Relaxed structures: Fd-3m ZrMo2(110) on Pnnm In4Te3(010)

3 cells of ZrMo2(110) on 2 of In4Te3(010), with [1-1-2] along [001]; the film is strained by −2.3% and −4.2% in the plane and +3.0% along its normal. The learned potential PET-MAD placed the film on the substrate, for up to three pairs of terminations. DFT then relaxed up to 6 Å on each side of the interface, with the rest of the substrate held and the rest of the film rigid, and the same atoms of each slab alone.

The interface (48 In, 60 Mo, 36 Te and 30 Zr atoms), relaxed in r2SCAN+rVV10:
174
Lattice="8.8999 0 0 0 12.8343 0 0 0 51.84" pbc="T T F"
Te 4.448 8.245 6.641
Te 8.898 8.245 6.641
In 4.447 11.348 7.063
In 8.897 11.348 7.063
In 2.222 8.19 8.4
In 6.672 8.19 8.4
Te 2.225 10.954 9.421
Te 6.675 10.954 9.421
In 2.232 6.761 10.794
In 6.682 6.761 10.794
Te 2.233 1.772 11.192
Te 6.683 1.772 11.192
In 4.448 10.904 11.389
In 8.898 10.904 11.389
Te 0.005 8.155 12.159
Te 4.455 8.155 12.159
In 2.22 4.37 12.314
In 6.67 4.37 12.314
In 0.011 0.576 12.659
In 4.461 0.576 12.659
Te 0 4.62 14.186
Te 4.45 4.62 14.186
Te 2.225 10.923 14.498
Te 6.675 10.923 14.498
In 2.225 7.755 14.57
In 6.675 7.755 14.57
In 0 1.874 15.123
In 4.45 1.874 15.123
In 0 10.96 16.287
In 4.45 10.96 16.287
In 2.225 5.079 16.839
In 6.675 5.079 16.839
Te 2.225 1.911 16.911
Te 6.675 1.911 16.911
Te 0 8.214 17.223
Te 4.45 8.214 17.223
In 0 12.512 18.604
In 4.45 12.512 18.604
In 2.225 8.41 19.093
In 6.675 8.41 19.093
Te 0 4.664 19.26
Te 4.45 4.664 19.26
Te 2.225 11.081 20.038
Te 6.675 11.081 20.038
In 0 1.993 20.205
In 4.45 1.993 20.205
In 2.225 6.095 20.695
In 6.675 6.095 20.695
Te 2.225 1.797 22.075
Te 6.675 1.797 22.075
Te 0 8.328 22.387
Te 4.45 8.328 22.387
In 0 11.496 22.459
In 4.45 11.496 22.459
In 2.225 4.543 23.012
In 6.675 4.543 23.012
In 2.225 8.291 24.175
In 6.675 8.291 24.175
In 0 1.338 24.728
In 4.45 1.338 24.728
Te 0 4.506 24.8
Te 4.45 4.506 24.8
Te 2.225 11.037 25.112
Te 6.675 11.037 25.112
In 2.245 6.837 26.64
In 6.621 6.799 26.638
Te 2.223 2.083 26.864
In 8.896 10.771 26.908
In 4.445 10.9 26.991
Te 6.735 2.014 27.184
Te 8.876 8.232 27.99
Te 4.437 8.267 28.007
In 0.092 0.45 28.072
In 4.389 0.641 28.31
In 1.473 4.591 28.306
In 7.355 4.589 28.5
In 0.912 1.289 30.537
In 3.963 2.436 30.46
In 6.409 3.844 31.318
In 1.514 4.093 31.29
Te 0.351 8.013 31.532
Te 4.471 8.227 31.544
Te 3.295 12.099 31.532
Te 7.298 12.431 31.524
Mo 2.384 1.722 32.972
Mo 3.944 3.877 32.973
Mo 5.379 5.972 33.015
Mo 6.86 8.088 33.05
Mo 8.311 10.228 33.046
Zr 5.318 1.168 33.118
Zr 8.356 2.198 33.135
Zr 8.303 5.506 33.08
Zr 2.463 6.493 33.09
Zr 2.349 9.714 33.139
Zr 5.403 10.673 33.125
Mo 0.895 12.34 33.063
Mo 1.659 3.836 34.316
Mo 6.142 3.796 34.346
Mo 0.217 8.08 34.428
Mo 4.594 8.104 34.434
Mo 3.153 12.375 34.41
Mo 7.555 12.391 34.428
Zr 0.919 1.14 35.774
Mo 6.84 1.692 35.795
Zr 3.87 2.231 35.771
Mo 8.34 3.826 35.774
Zr 3.904 5.406 35.779
Mo 0.929 5.941 35.783
Zr 6.851 6.497 35.788
Mo 2.405 8.092 35.82
Zr 6.866 9.672 35.796
Mo 3.887 10.233 35.82
Zr 0.906 10.789 35.797
Mo 5.359 12.371 35.801
Mo 1.655 3.816 37.177
Mo 6.114 3.815 37.192
Mo 0.186 8.085 37.207
Mo 4.624 8.095 37.215
Mo 3.145 12.378 37.195
Mo 7.587 12.374 37.2
Zr 5.367 1.143 38.583
Mo 2.401 1.678 38.582
Zr 8.336 2.212 38.583
Mo 3.885 3.817 38.582
Zr 8.334 5.421 38.583
Mo 5.368 5.956 38.582
Zr 2.403 6.49 38.583
Mo 6.852 8.095 38.582
Zr 2.4 9.7 38.583
Mo 8.335 10.234 38.582
Zr 5.37 10.768 38.583
Mo 0.919 12.373 38.582
Mo 1.661 3.817 39.964
Mo 6.11 3.818 39.966
Mo 0.177 8.096 39.966
Mo 4.628 8.095 39.964
Mo 3.143 12.374 39.966
Mo 7.595 12.373 39.964
Zr 0.916 1.146 41.344
Mo 6.854 1.677 41.332
Zr 3.891 2.211 41.347
Mo 8.335 3.816 41.329
Zr 3.882 5.424 41.344
Mo 0.92 5.955 41.332
Zr 6.857 6.489 41.347
Mo 2.402 8.094 41.329
Zr 6.849 9.702 41.344
Mo 3.887 10.233 41.332
Zr 0.924 10.767 41.347
Mo 5.369 12.372 41.329
Mo 1.648 3.821 42.694
Mo 6.126 3.813 42.694
Mo 0.193 8.091 42.694
Mo 4.615 8.1 42.694
Mo 3.159 12.369 42.694
Mo 7.582 12.378 42.694
Zr 5.38 1.143 44.047
Zr 8.346 5.421 44.047
Zr 2.413 9.699 44.047
Mo 2.404 1.671 44.104
Zr 8.332 2.218 44.051
Mo 3.88 3.814 44.103
Mo 5.371 5.949 44.104
Zr 2.399 6.497 44.051
Mo 6.847 8.093 44.103
Mo 8.338 10.227 44.104
Zr 5.365 10.775 44.051
Mo 0.914 12.371 44.103
Mo 1.632 3.828 45.258
Mo 6.146 3.806 45.259
Mo 0.213 8.084 45.259
Mo 4.599 8.106 45.258
Mo 3.18 12.362 45.259
Mo 7.566 12.384 45.258

The strained slab of Fd-3m ZrMo2(110) alone (60 Mo and 30 Zr atoms), relaxed in r2SCAN+rVV10:
90
Lattice="8.8999 0 0 0 12.8343 0 0 0 25.6" pbc="T T F"
Mo 2.552 1.725 6.672
Mo 3.831 3.663 6.666
Mo 6.88 8.256 6.664
Mo 8.179 10.179 6.672
Zr 5.398 1.16 6.753
Zr 8.421 2.199 6.786
Zr 8.286 5.467 6.803
Mo 5.352 5.954 6.82
Zr 2.428 6.447 6.802
Zr 2.307 9.712 6.786
Zr 5.328 10.762 6.753
Mo 0.905 12.368 6.797
Mo 1.627 3.837 8.019
Mo 6.105 3.828 7.976
Mo 0.19 8.073 8.02
Mo 4.615 8.087 7.975
Mo 3.124 12.387 7.987
Mo 7.593 12.364 7.989
Zr 0.931 1.137 9.41
Mo 6.852 1.683 9.412
Zr 3.88 2.222 9.399
Mo 8.321 3.826 9.425
Zr 3.887 5.392 9.409
Zr 6.827 6.52 9.409
Mo 2.398 8.086 9.425
Zr 6.839 9.692 9.398
Mo 3.867 10.233 9.41
Zr 0.887 10.774 9.41
Mo 5.359 12.375 9.39
Mo 0.907 5.957 9.453
Mo 1.647 3.818 10.838
Mo 6.111 3.818 10.832
Mo 0.17 8.095 10.839
Mo 4.607 8.096 10.831
Mo 3.141 12.374 10.829
Mo 7.577 12.373 10.83
Zr 5.358 1.144 12.206
Mo 2.392 1.678 12.206
Zr 8.327 2.212 12.206
Mo 3.876 3.817 12.206
Zr 8.324 5.422 12.206
Mo 5.359 5.956 12.206
Zr 2.394 6.491 12.206
Mo 6.843 8.096 12.206
Zr 2.391 9.7 12.206
Mo 8.325 10.234 12.206
Zr 5.36 10.769 12.206
Mo 0.909 12.374 12.206
Mo 1.652 3.817 13.588
Mo 6.101 3.819 13.589
Mo 0.168 8.097 13.589
Mo 4.619 8.095 13.588
Mo 3.134 12.375 13.589
Mo 7.585 12.373 13.588
Zr 0.906 1.147 14.967
Mo 6.844 1.677 14.955
Zr 3.881 2.212 14.97
Mo 8.326 3.817 14.952
Zr 3.873 5.425 14.967
Mo 0.911 5.955 14.955
Zr 6.848 6.49 14.97
Mo 2.393 8.095 14.952
Zr 6.84 9.703 14.967
Mo 3.878 10.233 14.955
Zr 0.915 10.768 14.97
Mo 5.359 12.373 14.952
Mo 1.639 3.822 16.317
Mo 6.117 3.814 16.317
Mo 0.183 8.092 16.317
Mo 4.606 8.1 16.317
Mo 3.15 12.37 16.317
Mo 7.572 12.378 16.317
Zr 5.371 1.143 17.671
Mo 2.395 1.672 17.727
Zr 8.323 2.219 17.674
Mo 3.871 3.815 17.727
Zr 8.337 5.422 17.671
Mo 5.362 5.95 17.727
Zr 2.389 6.497 17.674
Mo 6.838 8.093 17.727
Zr 2.404 9.7 17.671
Mo 8.329 10.228 17.727
Zr 5.356 10.775 17.674
Mo 0.905 12.371 17.727
Mo 1.623 3.828 18.882
Mo 6.137 3.806 18.882
Mo 0.204 8.085 18.882
Mo 4.59 8.106 18.882
Mo 3.171 12.363 18.882
Mo 7.556 12.384 18.882

The interface (48 In, 60 Mo, 36 Te and 30 Zr atoms), relaxed in r2SCAN+rVV10:
174
Lattice="8.8999 0 0 0 12.8343 0 0 0 50.4" pbc="T T F"
Te 4.448 8.245 6.507
Te 8.898 8.245 6.507
In 4.447 11.348 6.929
In 8.897 11.348 6.929
In 2.222 8.19 8.266
In 6.672 8.19 8.266
Te 2.225 10.954 9.287
Te 6.675 10.954 9.287
In 2.232 6.761 10.66
In 6.682 6.761 10.66
Te 2.233 1.772 11.058
Te 6.683 1.772 11.058
In 4.448 10.904 11.255
In 8.898 10.904 11.255
Te 0.005 8.155 12.025
Te 4.455 8.155 12.025
In 2.22 4.37 12.18
In 6.67 4.37 12.18
In 0.011 0.576 12.525
In 4.461 0.576 12.525
Te 0 4.62 14.052
Te 4.45 4.62 14.052
In 2.225 7.755 14.436
In 6.675 7.755 14.436
Te 2.225 10.923 14.364
Te 6.675 10.923 14.364
In 0 1.874 14.989
In 4.45 1.874 14.989
In 0 10.96 16.153
In 4.45 10.96 16.153
In 2.225 5.079 16.705
In 6.675 5.079 16.705
Te 2.225 1.911 16.777
Te 6.675 1.911 16.777
Te 0 8.214 17.089
Te 4.45 8.214 17.089
In 0 12.512 18.47
In 4.45 12.512 18.47
In 2.225 8.41 18.959
In 6.675 8.41 18.959
Te 0 4.664 19.126
Te 4.45 4.664 19.126
Te 2.225 11.081 19.904
Te 6.675 11.081 19.904
In 0 1.993 20.071
In 4.45 1.993 20.071
In 2.225 6.095 20.561
In 6.675 6.095 20.561
Te 2.225 1.797 21.941
Te 6.675 1.797 21.941
Te 0 8.328 22.253
Te 4.45 8.328 22.253
In 0 11.496 22.325
In 4.45 11.496 22.325
In 2.225 4.543 22.878
In 6.675 4.543 22.878
In 2.225 8.291 24.042
In 6.675 8.291 24.042
In 0 1.338 24.594
In 4.45 1.338 24.594
Te 0 4.506 24.666
Te 4.45 4.506 24.666
Te 2.225 11.037 24.978
Te 6.675 11.037 24.978
In 6.487 6.497 26.224
In 2.358 6.606 26.33
In 8.844 10.995 26.807
In 4.482 11.009 26.889
Te 2.152 1.816 27.105
Te 6.626 2.016 27.183
Te 8.872 8.138 27.279
Te 4.444 8.25 27.8
In 2.391 4.473 28.394
In 4.376 0.712 28.549
In 6.753 4.746 28.525
In 8.695 0.431 28.606
In 1.957 9.632 28.829
Te 0.127 3.308 30.231
In 4.896 11.259 30.188
In 7.787 10.873 30.447
Te 4.726 3.319 30.544
Te 2.277 7.072 30.473
In 1.885 12.036 30.489
Te 7.514 7.433 30.582
Mo 8.538 0.768 31.548
Mo 2.394 4.62 31.513
Mo 6.959 4.802 31.479
Mo 4.1 0.746 31.578
Mo 0.993 9.226 31.561
Mo 5.494 9.085 31.747
Mo 1.799 0.657 32.944
Mo 4.799 4.88 32.933
Zr 0.344 6.493 32.934
Mo 0.352 11.336 32.943
Zr 6.271 2.221 32.987
Mo 3.275 2.746 33
Mo 6.266 6.932 33.016
Zr 3.349 7.53 33.042
Mo 7.781 9.157 32.982
Zr 3.311 10.783 32.971
Zr 6.277 11.872 32.991
Zr 0.317 3.311 33.064
Mo 4.047 0.616 34.338
Mo 8.48 0.609 34.339
Mo 2.568 4.903 34.34
Mo 1.109 9.169 34.344
Mo 5.543 9.184 34.335
Mo 7.015 4.882 34.358
Mo 6.274 0.611 35.719
Zr 1.82 2.215 35.736
Mo 7.754 2.75 35.73
Zr 4.784 3.295 35.721
Mo 0.343 4.899 35.72
Zr 4.801 6.488 35.743
Mo 1.829 7.033 35.718
Zr 7.769 7.564 35.717
Mo 3.317 9.173 35.722
Zr 7.772 10.77 35.712
Mo 4.783 11.315 35.723
Zr 1.821 11.854 35.715
Mo 4.05 0.614 37.118
Mo 8.499 0.615 37.119
Mo 2.565 4.893 37.119
Mo 7.017 4.892 37.118
Mo 1.083 9.17 37.118
Mo 5.532 9.171 37.119
Mo 1.824 0.614 38.5
Zr 6.272 2.219 38.5
Mo 3.307 2.753 38.5
Zr 0.342 3.287 38.5
Mo 4.79 4.892 38.5
Zr 0.339 6.497 38.5
Mo 6.273 7.031 38.5
Zr 3.308 7.565 38.5
Mo 7.757 9.17 38.5
Zr 3.306 10.775 38.5
Mo 0.34 11.309 38.5
Zr 6.275 11.843 38.5
Mo 4.064 0.611 39.87
Mo 8.488 0.616 39.871
Mo 2.554 4.894 39.871
Mo 7.03 4.889 39.87
Mo 1.097 9.167 39.87
Mo 5.521 9.172 39.871
Zr 1.832 2.202 41.225
Zr 4.788 3.304 41.224
Zr 4.798 6.48 41.225
Zr 7.755 7.583 41.224
Zr 7.765 10.758 41.225
Zr 1.822 11.861 41.224
Mo 6.273 0.614 41.26
Mo 7.759 2.751 41.26
Mo 0.34 4.892 41.26
Mo 1.825 7.029 41.26
Mo 3.307 9.17 41.26
Mo 4.792 11.307 41.26
Mo 4.02 0.623 42.688
Mo 8.538 0.607 42.694
Mo 2.604 4.886 42.694
Mo 6.987 4.901 42.688
Mo 1.053 9.179 42.688
Mo 5.571 9.164 42.694
Zr 6.224 2.256 43.871
Mo 3.319 2.755 43.864
Zr 0.398 3.254 43.872
Zr 0.291 6.534 43.871
Mo 6.286 7.033 43.864
Zr 3.365 7.532 43.872
Zr 3.257 10.812 43.871
Mo 0.352 11.311 43.864
Zr 6.331 11.81 43.872
Mo 1.833 0.613 43.96
Mo 4.8 4.891 43.96
Mo 7.766 9.169 43.96

The strained slab of Fd-3m ZrMo2(110) alone (60 Mo and 30 Zr atoms), relaxed in r2SCAN+rVV10:
90
Lattice="8.8999 0 0 0 12.8343 0 0 0 25.6" pbc="T T F"
Mo 4.119 0.565 6.737
Mo 8.361 0.651 6.737
Mo 7.085 4.843 6.738
Mo 2.428 4.929 6.737
Mo 1.153 9.12 6.738
Mo 5.395 9.207 6.737
Mo 3.274 2.747 7.823
Mo 6.241 7.025 7.823
Mo 0.308 11.303 7.823
Mo 1.791 0.607 7.855
Zr 6.235 2.217 7.914
Zr 0.313 3.275 7.914
Mo 4.758 4.886 7.855
Zr 0.302 6.496 7.914
Zr 3.28 7.553 7.914
Mo 7.724 9.164 7.855
Zr 3.269 10.774 7.914
Zr 6.246 11.831 7.914
Mo 4.027 0.596 9.268
Mo 8.455 0.619 9.268
Mo 2.522 4.897 9.268
Mo 6.993 4.874 9.268
Mo 1.06 9.152 9.268
Mo 5.488 9.175 9.268
Zr 1.8 2.21 10.621
Zr 4.748 3.283 10.621
Zr 4.767 6.488 10.621
Zr 7.715 7.561 10.621
Zr 7.734 10.766 10.621
Zr 1.781 11.839 10.621
Mo 6.241 0.607 10.66
Mo 7.724 2.746 10.659
Mo 0.308 4.885 10.66
Mo 1.791 7.024 10.659
Mo 3.275 9.163 10.66
Mo 4.758 11.302 10.659
Mo 4.017 0.607 12.027
Mo 8.465 0.608 12.028
Mo 2.532 4.886 12.028
Mo 6.983 4.885 12.027
Mo 1.05 9.163 12.027
Mo 5.499 9.164 12.028
Mo 1.79 0.607 13.409
Zr 6.239 2.212 13.409
Mo 3.273 2.746 13.409
Zr 0.308 3.28 13.41
Mo 4.757 4.885 13.409
Zr 0.306 6.49 13.409
Mo 6.24 7.024 13.409
Zr 3.275 7.558 13.41
Mo 7.724 9.163 13.409
Zr 3.272 10.768 13.409
Mo 0.307 11.302 13.409
Zr 6.242 11.836 13.41
Mo 4.03 0.604 14.779
Mo 8.454 0.609 14.78
Mo 2.521 4.887 14.78
Mo 6.997 4.882 14.779
Mo 1.063 9.16 14.779
Mo 5.487 9.165 14.78
Zr 1.798 2.195 16.134
Zr 4.755 3.297 16.133
Zr 4.765 6.473 16.134
Zr 7.721 7.575 16.133
Zr 7.732 10.751 16.134
Zr 1.788 11.854 16.133
Mo 6.24 0.606 16.169
Mo 7.725 2.744 16.169
Mo 0.307 4.884 16.169
Mo 1.792 7.022 16.169
Mo 3.273 9.162 16.169
Mo 4.759 11.3 16.169
Mo 3.986 0.616 17.598
Mo 8.504 0.6 17.603
Mo 2.571 4.878 17.603
Mo 6.953 4.894 17.598
Mo 1.02 9.172 17.598
Mo 5.538 9.156 17.603
Zr 6.191 2.249 18.78
Mo 3.286 2.747 18.773
Zr 0.365 3.247 18.781
Zr 0.258 6.527 18.78
Mo 6.252 7.026 18.773
Zr 3.331 7.525 18.781
Zr 3.224 10.805 18.78
Mo 0.319 11.304 18.773
Zr 6.298 11.803 18.781
Mo 1.8 0.606 18.869
Mo 4.766 4.884 18.869
Mo 7.733 9.162 18.869

The interface (48 In, 60 Mo, 36 Te and 30 Zr atoms), relaxed in r2SCAN+rVV10:
174
Lattice="8.8999 0 0 0 12.8343 0 0 0 51.84" pbc="T T F"
Te 4.448 8.245 6.714
Te 8.898 8.245 6.714
In 4.447 11.348 7.136
In 8.897 11.348 7.136
In 2.222 8.19 8.473
In 6.672 8.19 8.473
Te 2.225 10.954 9.495
Te 6.675 10.954 9.495
In 2.232 6.761 10.867
In 6.682 6.761 10.867
Te 2.233 1.772 11.265
Te 6.683 1.772 11.265
In 4.448 10.904 11.462
In 8.898 10.904 11.462
Te 0.005 8.155 12.233
Te 4.455 8.155 12.233
In 2.22 4.37 12.387
In 6.67 4.37 12.387
In 0.011 0.576 12.732
In 4.461 0.576 12.732
Te 0 4.62 14.26
Te 4.45 4.62 14.26
In 2.225 7.755 14.643
In 6.675 7.755 14.643
Te 2.225 10.923 14.571
Te 6.675 10.923 14.571
In 0 1.874 15.196
In 4.45 1.874 15.196
In 0 10.96 16.36
In 4.45 10.96 16.36
In 2.225 5.079 16.913
In 6.675 5.079 16.913
Te 2.225 1.911 16.985
Te 6.675 1.911 16.985
Te 0 8.214 17.296
Te 4.45 8.214 17.296
In 0 12.512 18.677
In 4.45 12.512 18.677
In 2.225 8.41 19.166
In 6.675 8.41 19.166
Te 0 4.664 19.333
Te 4.45 4.664 19.333
Te 2.225 11.081 20.112
Te 6.675 11.081 20.112
In 0 1.993 20.279
In 4.45 1.993 20.279
In 2.225 6.095 20.768
In 6.675 6.095 20.768
Te 2.225 1.797 22.148
Te 6.675 1.797 22.148
Te 0 8.328 22.46
Te 4.45 8.328 22.46
In 0 11.496 22.532
In 4.45 11.496 22.532
In 2.225 4.543 23.085
In 6.675 4.543 23.085
In 2.225 8.291 24.249
In 6.675 8.291 24.249
In 0 1.338 24.802
In 4.45 1.338 24.802
Te 0 4.506 24.873
Te 4.45 4.506 24.873
Te 2.225 11.037 25.185
Te 6.675 11.037 25.185
In 2.383 6.606 26.502
In 6.859 6.766 26.569
In 8.897 10.807 27.037
Te 6.614 1.919 27.067
Te 2.219 1.7 27.25
In 4.463 11.064 27.16
Te 0.211 8.076 27.784
Te 4.581 8.198 27.899
In 2.068 4.35 28.289
In 6.477 4.528 28.283
In 8.803 0.404 28.538
In 4.817 0.525 28.957
Te 4.304 3.827 30.264
Te 8.618 4.177 30.342
In 4.973 7.808 30.662
Te 2.186 0.037 30.832
Te 8.21 8.846 30.864
In 7.698 1.303 30.993
In 2.499 6.378 31.537
Mo 4.485 1.484 31.635
In 5.442 10.783 31.553
Mo 7.349 6.223 31.869
Mo 1.382 10.422 32.036
Mo 3.596 3.951 32.962
Mo 2.125 1.85 33.071
Zr 6.484 3.456 33.084
Mo 5.031 6.107 33.054
Mo 6.487 8.358 33.13
Mo 0.515 12.672 33.099
Zr 0.631 4.522 33.183
Zr 3.54 8.836 33.228
Mo 7.947 10.495 33.17
Zr 0.531 7.769 33.319
Zr 6.442 0.24 33.367
Zr 3.491 12.085 33.374
Mo 8.759 1.884 34.442
Mo 4.301 1.872 34.53
Mo 2.843 6.147 34.46
Mo 7.282 6.121 34.484
Mo 5.781 10.393 34.521
Mo 1.319 10.431 34.55
Zr 5.043 4.534 35.843
Zr 2.029 0.299 35.921
Mo 6.526 1.875 35.903
Zr 2.092 3.461 35.876
Mo 8.019 3.979 35.883
Mo 0.62 6.114 35.898
Zr 5.045 7.709 35.878
Mo 2.091 8.257 35.934
Zr 7.988 8.811 35.931
Zr 7.997 12.039 35.935
Mo 3.557 10.413 35.951
Mo 5.024 12.561 35.97
Mo 4.298 1.875 37.33
Mo 8.742 1.872 37.304
Mo 2.836 6.117 37.295
Mo 7.268 6.122 37.282
Mo 1.327 10.408 37.307
Mo 5.782 10.403 37.319
Zr 6.525 0.249 38.697
Mo 2.074 1.854 38.696
Zr 6.523 3.458 38.696
Mo 3.557 3.992 38.696
Zr 0.592 4.527 38.697
Mo 5.041 6.132 38.696
Zr 0.589 7.736 38.696
Mo 6.524 8.271 38.696
Zr 3.559 8.805 38.697
Mo 8.007 10.41 38.696
Zr 3.556 12.014 38.696
Mo 0.59 12.549 38.696
Mo 4.306 1.851 40.079
Mo 8.747 1.851 40.069
Mo 2.813 6.129 40.069
Mo 7.273 6.129 40.079
Mo 1.339 10.407 40.079
Mo 5.78 10.408 40.069
Zr 2.066 0.26 41.443
Mo 6.559 1.846 41.44
Mo 8.023 3.962 41.443
Zr 5.032 4.538 41.443
Mo 0.626 6.124 41.44
Mo 2.09 8.24 41.443
Zr 7.999 8.816 41.443
Mo 3.593 10.402 41.44
Mo 5.056 12.518 41.443
Zr 2.071 3.453 41.459
Zr 5.037 7.732 41.459
Zr 8.004 12.01 41.459
Mo 4.298 1.86 42.769
Mo 7.265 6.138 42.769
Mo 1.332 10.416 42.769
Mo 8.757 1.848 42.935
Mo 2.824 6.127 42.935
Mo 5.791 10.405 42.935
Zr 6.481 0.289 44.136
Zr 6.45 3.523 44.108
Zr 0.548 4.567 44.136
Zr 0.516 7.801 44.108
Zr 3.515 8.845 44.136
Zr 3.483 12.079 44.108
Mo 1.968 1.876 44.195
Mo 3.517 4.075 44.184
Mo 4.935 6.154 44.195
Mo 6.483 8.353 44.184
Mo 7.901 10.432 44.195
Mo 0.55 12.632 44.184
Mo 4.224 1.91 45.263
Mo 7.191 6.188 45.263
Mo 1.258 10.466 45.263

The strained slab of Fd-3m ZrMo2(110) alone (60 Mo and 30 Zr atoms), relaxed in r2SCAN+rVV10:
90
Lattice="8.8999 0 0 0 12.8343 0 0 0 26.88" pbc="T T F"
Mo 4.358 1.877 6.779
Mo 7.325 6.156 6.78
Mo 1.391 10.434 6.779
Zr 6.581 0.264 7.93
Mo 2.1 1.862 7.919
Mo 3.62 4.033 7.914
Zr 0.648 4.543 7.929
Mo 5.067 6.14 7.919
Mo 6.587 8.312 7.913
Zr 3.615 8.821 7.929
Mo 8.034 10.418 7.919
Mo 0.653 12.589 7.914
Zr 6.543 3.503 7.957
Zr 0.61 7.781 7.957
Zr 3.576 12.059 7.957
Mo 8.842 1.843 9.188
Mo 2.909 6.121 9.188
Mo 5.875 10.399 9.188
Mo 4.397 1.84 9.336
Mo 7.364 6.118 9.336
Mo 1.431 10.396 9.336
Zr 2.147 3.459 10.64
Zr 5.114 7.737 10.64
Zr 8.08 12.015 10.64
Zr 2.135 0.264 10.65
Mo 6.63 1.848 10.655
Mo 8.094 3.977 10.666
Zr 5.102 4.543 10.65
Mo 0.697 6.126 10.655
Mo 2.16 8.255 10.666
Zr 8.069 8.821 10.65
Mo 3.663 10.404 10.655
Mo 5.127 12.533 10.666
Mo 4.378 1.858 12.065
Mo 8.823 1.858 12.057
Mo 2.889 6.136 12.057
Mo 7.344 6.136 12.065
Mo 1.411 10.414 12.065
Mo 5.856 10.414 12.057
Zr 6.609 0.245 13.442
Mo 2.158 1.85 13.441
Zr 6.606 3.455 13.442
Mo 3.641 3.989 13.442
Zr 0.676 4.523 13.442
Mo 5.125 6.128 13.441
Zr 0.673 7.733 13.442
Mo 6.607 8.267 13.442
Zr 3.642 8.802 13.442
Mo 8.091 10.407 13.441
Zr 3.64 12.011 13.442
Mo 0.674 12.546 13.442
Mo 4.39 1.848 14.825
Mo 8.83 1.848 14.815
Mo 2.897 6.126 14.815
Mo 7.356 6.126 14.825
Mo 1.423 10.404 14.825
Mo 5.864 10.404 14.815
Zr 2.15 0.256 16.189
Mo 6.643 1.842 16.185
Zr 2.154 3.45 16.205
Mo 8.107 3.959 16.188
Zr 5.116 4.534 16.189
Mo 0.71 6.12 16.185
Zr 5.121 7.728 16.205
Mo 2.173 8.237 16.188
Zr 8.083 8.813 16.189
Mo 3.676 10.399 16.185
Zr 8.088 12.007 16.205
Mo 5.14 12.515 16.188
Mo 4.382 1.857 17.515
Mo 7.349 6.135 17.515
Mo 1.416 10.413 17.515
Mo 8.841 1.845 17.681
Mo 2.908 6.123 17.681
Mo 5.874 10.402 17.681
Zr 6.565 0.286 18.882
Mo 2.052 1.873 18.94
Zr 6.533 3.52 18.854
Mo 3.6 4.072 18.93
Zr 0.632 4.564 18.882
Mo 5.019 6.151 18.94
Zr 0.6 7.798 18.854
Mo 6.567 8.35 18.93
Zr 3.599 8.842 18.882
Mo 7.985 10.429 18.94
Zr 3.567 12.076 18.854
Mo 0.634 12.628 18.93
Mo 4.308 1.907 20.009
Mo 7.275 6.185 20.009
Mo 1.341 10.463 20.009
